Relaxed structures: I4/mmm Rb2CaH4(001) on Pnma Sr2Sn(001)

7 cells of Rb2CaH4(001) on 3 of Sr2Sn(001), with [2-10] along [1-10]; the film is strained by +1.2% and −4.4% in the plane and +0.8% along its normal. The learned potential PET-MAD placed the film on the substrate, for up to three pairs of terminations. DFT then relaxed up to 6 Å on each side of the interface, with the rest of the substrate held and the rest of the film rigid, and the same atoms of each slab alone.

The interface (21 Ca, 84 H, 42 Rb, 30 Sn and 60 Sr atoms), relaxed in r2SCAN+rVV10:
237
Lattice="5.3505 8.3881 0 -10.7009 8.3881 0 0 0 60.48" pbc="T T F"
Sr -1.338 3.938 7.653
Sr -6.688 12.326 7.653
Sr -1.338 12.326 7.653
Sn 1.337 2.15 8.394
Sr -4.02 7.216 8.367
Sr 1.33 7.216 8.367
Sn -4.013 10.538 8.394
Sn 1.337 10.538 8.394
Sr -4.02 15.604 8.367
Sr -1.341 1.193 10.067
Sr -6.691 9.581 10.067
Sr -1.341 9.581 10.067
Sn -6.693 6.256 10.284
Sn -1.343 6.256 10.284
Sn -6.693 14.644 10.284
Sr -4.014 4.05 11.139
Sr 1.336 4.05 11.139
Sr -4.014 12.438 11.139
Sr -9.363 8.209 12.505
Sr -4.013 8.209 12.505
Sr 1.338 8.209 12.505
Sn -1.338 2.107 13.252
Sn -6.688 10.495 13.252
Sn -1.338 10.495 13.252
Sr -6.688 5.503 13.586
Sr -1.338 5.503 13.586
Sr -6.688 13.891 13.586
Sr 1.338 2.885 15.072
Sr -4.013 11.273 15.072
Sr 1.338 11.273 15.072
Sn -4.013 6.281 15.407
Sn 1.338 6.281 15.407
Sn -4.013 14.669 15.407
Sr -6.688 8.567 16.154
Sr -1.338 8.567 16.154
Sr 4.013 8.567 16.154
Sr -1.338 4.373 17.544
Sr -6.688 12.761 17.544
Sr -1.338 12.761 17.544
Sn -9.363 10.475 18.291
Sn -4.013 10.475 18.291
Sn 1.338 10.475 18.291
Sr -4.013 7.079 18.625
Sr 1.338 7.079 18.625
Sr -4.013 15.467 18.625
Sr -1.338 1.309 20.111
Sr -6.688 9.697 20.111
Sr -1.338 9.697 20.111
Sn -6.688 6.301 20.446
Sn -1.338 6.301 20.446
Sn 4.013 6.301 20.446
Sr -4.013 4.015 21.193
Sr 1.338 4.015 21.193
Sr -4.013 12.403 21.193
Sr -9.363 8.209 22.583
Sr -4.013 8.209 22.583
Sr 1.338 8.209 22.583
Sn -1.338 2.107 23.33
Sn -6.688 10.495 23.33
Sn -1.338 10.495 23.33
Sr -6.688 5.503 23.664
Sr -1.338 5.503 23.664
Sr -6.688 13.891 23.664
Sr 1.338 2.885 25.15
Sr -4.013 11.273 25.15
Sr 1.338 11.273 25.15
Sn -4.013 6.281 25.484
Sn 1.338 6.281 25.484
Sn -4.013 14.669 25.484
Sr -6.688 8.567 26.232
Sr -1.338 8.567 26.232
Sr 4.013 8.567 26.232
Sr -6.704 12.763 27.549
Sr -1.371 4.374 27.566
Sr -1.31 12.756 27.665
Sn 1.242 2.159 28.421
Sn -4.033 10.527 28.464
Sn 1.339 10.596 28.495
Sr -4.051 7.229 28.64
Sr 1.357 7.268 28.594
Sr -4.01 15.601 28.633
Sn -1.323 6.341 30.215
Sr -1.352 1.177 30.324
Sr -6.881 9.761 30.327
Sn -6.689 14.63 30.301
Sn -6.678 6.34 30.419
Sr -1.301 9.585 30.39
Sr -3.977 12.771 30.924
Sr 1.295 4.547 30.97
Sr -3.895 4.525 31.193
Rb -4.386 8.736 32.991
H -7.471 10.32 33.078
H -2.929 3.062 33.225
H -1.395 9.287 33.233
Rb 1.643 8.204 33.253
Rb -8.626 7.318 33.376
H -3.803 12.5 33.398
H 1.087 5.129 33.462
H -4.471 5.861 33.551
H 4.579 8.283 33.553
Rb -1.757 6.1 33.675
Rb -0.83 12.055 33.718
Rb -6.682 13.295 33.702
Rb 0.154 2.434 33.814
H -6.248 8.348 35.358
H -0.119 7.259 35.625
Ca -7.388 10.165 35.628
Ca -2.931 3.037 35.674
H 2.105 3.559 35.749
H -0.975 4.245 35.734
Ca -5.126 6.51 35.683
H 2.841 6.634 35.749
H -3.232 7.792 35.65
H -9.339 9.018 35.725
Ca -1.354 9.05 35.675
H 0.562 10.186 35.651
Ca -3.704 12.58 35.716
H -1.8 13.843 35.679
H -4.851 14.418 35.659
Ca 0.986 5.396 35.768
Ca 4.718 7.881 35.76
H -2.396 10.897 35.849
H -5.594 11.428 35.835
H -1.647 1.359 35.934
H -4.103 4.726 36.131
Rb 0.176 2.411 37.907
Rb -2.117 6.006 37.907
Rb -8.232 7.204 37.907
Rb 1.704 8.403 37.907
Rb -4.41 9.601 37.907
Rb -0.588 11.998 37.907
Rb -6.703 13.196 37.907
H -2.879 3.011 38.019
H 0.943 5.408 38.019
H -5.172 6.606 38.019
H 4.764 7.804 38.019
H -1.351 9.003 38.019
H -7.465 10.201 38.019
H -3.644 12.598 38.019
H 0.178 2.414 40.81
H -2.115 6.009 40.81
H -8.23 7.207 40.81
H 1.707 8.405 40.81
H -4.408 9.604 40.81
H -0.586 12 40.81
H -6.701 13.198 40.81
Rb -2.882 3.01 40.922
Rb 0.94 5.407 40.922
Rb -5.175 6.605 40.922
Rb 4.762 7.804 40.922
Rb -1.353 9.002 40.922
Rb -7.468 10.2 40.922
Rb -3.646 12.597 40.922
Ca 0.174 2.411 43.12
H 2.086 3.604 43.121
H -0.967 4.213 43.119
H -4.029 4.803 43.121
Ca -2.119 6.006 43.12
H 2.855 6.61 43.119
Ca -8.234 7.204 43.12
H -0.207 7.199 43.121
H -3.26 7.808 43.119
H -6.322 8.397 43.121
Ca 1.703 8.403 43.12
H -9.375 9.006 43.119
Ca -4.412 9.601 43.12
H 3.615 9.596 43.121
H 0.562 10.205 43.119
H -2.5 10.794 43.121
H -5.553 11.403 43.119
Ca -0.59 11.998 43.12
Ca -6.705 13.196 43.12
H -1.731 13.799 43.119
H -4.793 14.389 43.121
Rb -2.882 3.01 45.319
Rb 0.94 5.407 45.319
Rb -5.175 6.605 45.319
Rb 4.762 7.803 45.319
Rb -1.353 9.002 45.319
Rb -7.468 10.2 45.319
Rb -3.646 12.597 45.319
H 0.178 2.412 45.431
H -2.115 6.007 45.431
H -8.23 7.205 45.431
H 1.707 8.404 45.431
H -4.408 9.602 45.431
H -0.586 11.998 45.431
H -6.701 13.197 45.431
H -2.88 3.013 48.222
H 0.942 5.409 48.222
H -5.173 6.608 48.222
H 4.764 7.806 48.222
H -1.351 9.004 48.222
H -7.466 10.203 48.222
H -3.644 12.599 48.222
Rb 0.176 2.411 48.334
Rb -2.117 6.006 48.334
Rb -8.232 7.205 48.334
Rb 1.704 8.403 48.334
Rb -4.41 9.601 48.334
Rb -0.589 11.998 48.334
Rb -6.704 13.196 48.334
Ca -2.884 3.01 50.528
H 2.082 3.608 50.49
H -0.971 4.205 50.524
H -4.033 4.806 50.49
Ca 0.938 5.406 50.528
Ca -5.177 6.604 50.528
H 2.85 6.601 50.524
H -0.211 7.203 50.49
H -3.264 7.8 50.524
Ca 4.76 7.803 50.528
H -6.326 8.401 50.49
H -9.379 8.998 50.524
Ca -1.355 9.001 50.528
H 3.611 9.599 50.49
Ca -7.47 10.199 50.528
H 0.557 10.196 50.524
H -2.504 10.798 50.49
H -5.557 11.395 50.524
Ca -3.648 12.596 50.528
H -1.736 13.791 50.524
H -4.797 14.392 50.49
Rb 0.177 2.406 52.749
Rb -2.116 6.001 52.749
Rb -8.231 7.199 52.749
Rb 1.706 8.397 52.749
Rb -4.409 9.595 52.749
Rb -0.587 11.992 52.749
Rb -6.702 13.19 52.749
H -2.871 3.004 52.828
H 0.951 5.401 52.828
H -5.164 6.599 52.828
H 4.773 7.797 52.828
H -1.342 8.996 52.828
H -7.457 10.194 52.828
H -3.635 12.591 52.828

The strained slab of I4/mmm Rb2CaH4(001) alone (21 Ca, 84 H and 42 Rb atoms), relaxed in r2SCAN+rVV10:
147
Lattice="5.3505 8.3881 0 -10.7009 8.3881 0 0 0 33.6" pbc="T T F"
H -2.891 3.002 7.09
H 0.936 5.4 7.091
H -5.184 6.595 7.093
H 4.753 7.796 7.09
H -1.363 8.998 7.093
H -7.474 10.192 7.093
H -3.655 12.592 7.094
Rb 0.169 2.411 7.165
Rb -2.121 6.008 7.169
Rb -8.241 7.201 7.168
Rb 1.691 8.406 7.165
Rb -4.428 9.6 7.171
Rb -0.608 11.994 7.17
Rb -6.716 13.19 7.171
Ca -2.896 3.01 9.393
H 2.069 3.608 9.43
H -0.984 4.205 9.393
H -4.051 4.803 9.443
Ca 0.925 5.407 9.394
Ca -5.19 6.604 9.396
H 2.834 6.605 9.4
H -0.234 7.199 9.429
H -3.28 7.803 9.399
Ca 4.745 7.803 9.394
H -6.336 8.404 9.433
H -9.391 8.996 9.397
Ca -1.37 9.004 9.396
H 3.6 9.602 9.437
Ca -7.483 10.199 9.397
H 0.545 10.194 9.398
H -2.515 10.804 9.435
H -5.571 11.396 9.398
Ca -3.662 12.599 9.397
H -1.753 13.797 9.399
H -4.817 14.391 9.437
Rb 0.163 2.413 11.589
Rb -2.13 6.008 11.589
Rb -8.245 7.206 11.589
Rb 1.692 8.404 11.589
Rb -4.423 9.603 11.589
Rb -0.601 11.999 11.589
Rb -6.716 13.198 11.589
H -2.892 3.013 11.701
H 0.93 5.41 11.701
H -5.185 6.608 11.701
H 4.751 7.806 11.701
H -1.363 9.005 11.701
H -7.478 10.203 11.701
H -3.656 12.599 11.701
H 0.165 2.416 14.493
H -2.128 6.01 14.493
H -8.243 7.209 14.493
H 1.694 8.407 14.493
H -4.421 9.605 14.493
H -0.599 12.002 14.493
H -6.714 13.2 14.493
Rb -2.894 3.012 14.604
Rb 0.927 5.409 14.604
Rb -5.188 6.607 14.604
Rb 4.749 7.805 14.604
Rb -1.366 9.004 14.604
Rb -7.481 10.202 14.604
Rb -3.659 12.599 14.604
Ca 0.161 2.413 16.803
H 2.073 3.606 16.804
H -0.98 4.215 16.802
H -4.041 4.804 16.804
Ca -2.132 6.008 16.803
H 2.842 6.611 16.802
Ca -8.247 7.206 16.803
H -0.22 7.201 16.804
H -3.273 7.81 16.802
H -6.335 8.399 16.804
Ca 1.69 8.404 16.803
H -9.388 9.008 16.802
Ca -4.425 9.603 16.803
H 3.602 9.597 16.804
H 0.549 10.206 16.802
H -2.513 10.796 16.804
H -5.566 11.405 16.802
Ca -0.603 11.999 16.803
Ca -6.718 13.198 16.803
H -1.744 13.801 16.802
H -4.806 14.391 16.804
Rb -2.894 3.012 19.001
Rb 0.927 5.409 19.001
Rb -5.187 6.607 19.001
Rb 4.749 7.805 19.001
Rb -1.366 9.004 19.001
Rb -7.48 10.202 19.001
Rb -3.659 12.598 19.001
H 0.165 2.414 19.113
H -2.128 6.009 19.113
H -8.242 7.207 19.113
H 1.694 8.405 19.113
H -4.421 9.604 19.113
H -0.599 12 19.113
H -6.714 13.199 19.113
H -2.892 3.015 21.904
H 0.929 5.411 21.904
H -5.185 6.61 21.904
H 4.751 7.808 21.904
H -1.364 9.006 21.904
H -7.478 10.204 21.904
H -3.657 12.601 21.904
Rb 0.163 2.413 22.016
Rb -2.13 6.008 22.016
Rb -8.245 7.206 22.016
Rb 1.692 8.405 22.016
Rb -4.423 9.603 22.016
Rb -0.602 12 22.016
Rb -6.716 13.198 22.016
Ca -2.897 3.011 24.21
H 2.069 3.61 24.172
H -0.984 4.207 24.206
H -4.046 4.808 24.172
Ca 0.925 5.408 24.21
Ca -5.19 6.606 24.21
H 2.838 6.603 24.206
H -0.224 7.204 24.172
H -3.277 7.801 24.206
Ca 4.747 7.805 24.21
H -6.339 8.403 24.172
H -9.392 9 24.206
Ca -1.368 9.003 24.21
H 3.598 9.601 24.172
Ca -7.483 10.201 24.21
H 0.545 10.198 24.206
H -2.517 10.799 24.172
H -5.57 11.396 24.206
Ca -3.661 12.598 24.21
H -1.748 13.793 24.206
H -4.81 14.394 24.172
Rb 0.164 2.407 26.431
Rb -2.129 6.002 26.431
Rb -8.244 7.201 26.431
Rb 1.693 8.399 26.431
Rb -4.422 9.597 26.431
Rb -0.6 11.994 26.431
Rb -6.715 13.192 26.431
H -2.884 3.006 26.51
H 0.938 5.402 26.51
H -5.176 6.601 26.51
H 4.76 7.799 26.51
H -1.355 8.997 26.51
H -7.47 10.196 26.51
H -3.648 12.592 26.51
